Relaxed structures: Fm-3m Co2MnSi(111) on R-3m CdCl2(0001)

1 cell of Co2MnSi(111) on 1 of CdCl2(0001), with [1-10] along [1-210]; the film is strained by −2.5% and −2.5% in the plane and +2.8% along its normal. The learned potential PET-MAD placed the film on the substrate, for up to three pairs of terminations. DFT then relaxed up to 6 Å on each side of the interface, with the rest of the substrate held and the rest of the film rigid, and the same atoms of each slab alone.

The interface (4 Cd, 8 Cl, 8 Co, 4 Mn and 4 Si atoms), relaxed in r2SCAN+rVV10:
28
Lattice="3.8401 0 0 -1.9201 3.3256 0 0 0 48" pbc="T T F"
Cl 1.917 1.107 6.514
Cd 1.918 3.325 7.958
Cl -0.002 2.217 9.393
Cl 0 0 12.355
Cd 0 2.217 13.795
Cl 1.92 1.109 15.234
Cl 0 2.217 18.147
Cd 1.92 1.109 19.587
Cl 0 0 21.026
Cl 1.928 1.119 23.898
Cd 0.01 0.011 25.304
Cl 0.011 2.228 26.831
Mn 0.015 2.234 29.321
Co 1.935 1.126 30.326
Si 0.015 0.018 31.118
Co 0.012 2.236 31.867
Mn 1.932 1.128 32.733
Co 0.012 0.019 33.559
Si 0.013 2.236 34.355
Co 1.933 1.128 35.162
Mn 0.013 0.019 35.989
Co 0.013 2.236 36.816
Si 1.933 1.128 37.643
Co 0.013 0.019 38.469
Mn 0.013 2.236 39.297
Co 1.933 1.128 40.123
Si 0.013 0.019 40.95
Co 0.013 2.236 41.778

The strained slab of Fm-3m Co2MnSi(111) alone (8 Co, 4 Mn and 4 Si atoms), relaxed in r2SCAN+rVV10:
16
Lattice="3.8401 0 0 -1.9201 3.3256 0 0 0 25.6" pbc="T T F"
Mn 0.022 2.239 6.524
Co 1.941 1.131 7.551
Si 0.021 0.022 8.341
Co 0.02 2.24 9.099
Mn 1.94 1.132 9.958
Co 0.02 0.023 10.787
Si 0.021 2.24 11.581
Co 1.941 1.131 12.386
Mn 0.021 0.022 13.213
Co 0.021 2.24 14.041
Si 1.941 1.131 14.867
Co 0.021 0.022 15.694
Mn 0.021 2.24 16.521
Co 1.941 1.131 17.348
Si 0.021 0.022 18.175
Co 0.021 2.24 19.002

The interface (4 Cd, 8 Cl, 8 Co, 4 Mn and 4 Si atoms), relaxed in r2SCAN+rVV10:
28
Lattice="3.8401 0 0 -1.9201 3.3256 0 0 0 48" pbc="T T F"
Cl 1.917 1.107 6.501
Cd 1.918 3.325 7.944
Cl -0.002 2.217 9.38
Cl 0 0 12.341
Cd 0 2.217 13.781
Cl 1.92 1.109 15.22
Cl 0 2.217 18.134
Cd 1.92 1.109 19.573
Cl 0 0 21.012
Cl 1.909 1.139 23.893
Cd -0.01 0.031 25.296
Cl -0.008 2.25 26.865
Co 0.006 2.304 29.179
Mn 1.925 1.197 30.041
Co 0.005 0.088 30.853
Si 0.005 2.306 31.596
Co 1.926 1.197 32.473
Mn 0.006 0.089 33.273
Co 0.005 2.306 34.099
Si 1.926 1.198 34.889
Co 0.006 0.089 35.716
Mn 0.006 2.307 36.543
Co 1.926 1.198 37.37
Si 0.006 0.089 38.197
Co 0.006 2.307 39.024
Mn 1.926 1.198 39.851
Co 0.006 0.089 40.678
Si 0.006 2.307 41.505

The strained slab of Fm-3m Co2MnSi(111) alone (8 Co, 4 Mn and 4 Si atoms), relaxed in r2SCAN+rVV10:
16
Lattice="3.8401 0 0 -1.9201 3.3256 0 0 0 25.6" pbc="T T F"
Co 0.004 2.313 6.725
Mn 1.923 1.205 7.545
Co 0.004 0.096 8.342
Si 0.004 2.313 9.12
Co 1.923 1.205 9.969
Mn 0.003 0.096 10.769
Co 0.003 2.313 11.597
Si 1.923 1.205 12.386
Co 0.003 0.096 13.213
Mn 0.003 2.313 14.041
Co 1.923 1.205 14.867
Si 0.003 0.096 15.694
Co 0.003 2.313 16.521
Mn 1.923 1.205 17.348
Co 0.003 0.096 18.175
Si 0.003 2.313 19.002

The interface (4 Cd, 8 Cl, 8 Co, 4 Mn and 4 Si atoms), relaxed in r2SCAN+rVV10:
28
Lattice="3.8401 0 0 -1.9201 3.3256 0 0 0 50.4" pbc="T T F"
Cl 1.917 1.107 7.331
Cd 1.918 3.325 8.774
Cl -0.002 2.217 10.21
Cl 0 0 13.171
Cd 0 2.217 14.611
Cl 1.92 1.109 16.05
Cl 0 2.217 18.963
Cd 1.92 1.109 20.403
Cl 0 0 21.842
Cl 1.916 1.117 24.818
Cd -0.005 0.009 26.252
Cl -0.005 2.226 27.686
Si 1.904 1.134 30.861
Co 3.822 0.027 31.544
Mn -0.017 2.243 32.166
Co 1.904 1.134 33.167
Si 3.824 0.026 33.928
Co -0.018 2.244 34.708
Mn 1.902 1.135 35.572
Co 3.823 0.027 36.364
Si -0.017 2.244 37.191
Co 1.903 1.135 38.018
Mn 3.823 0.027 38.845
Co -0.017 2.244 39.672
Si 1.903 1.135 40.499
Co 3.823 0.027 41.326
Mn -0.017 2.244 42.153
Co 1.903 1.135 42.98

The strained slab of Fm-3m Co2MnSi(111) alone (8 Co, 4 Mn and 4 Si atoms), relaxed in r2SCAN+rVV10:
16
Lattice="3.8401 0 0 -1.9201 3.3256 0 0 0 25.6" pbc="T T F"
Si 1.901 1.139 6.884
Co 3.82 0.031 7.567
Mn -0.02 2.248 8.188
Co 1.902 1.139 9.19
Si 3.821 0.03 9.951
Co -0.02 2.248 10.732
Mn 1.9 1.139 11.594
Co 3.82 0.031 12.386
Si -0.02 2.248 13.213
Co 1.9 1.139 14.041
Mn 3.82 0.031 14.867
Co -0.02 2.248 15.694
Si 1.9 1.139 16.521
Co 3.82 0.031 17.348
Mn -0.02 2.248 18.175
Co 1.9 1.139 19.002
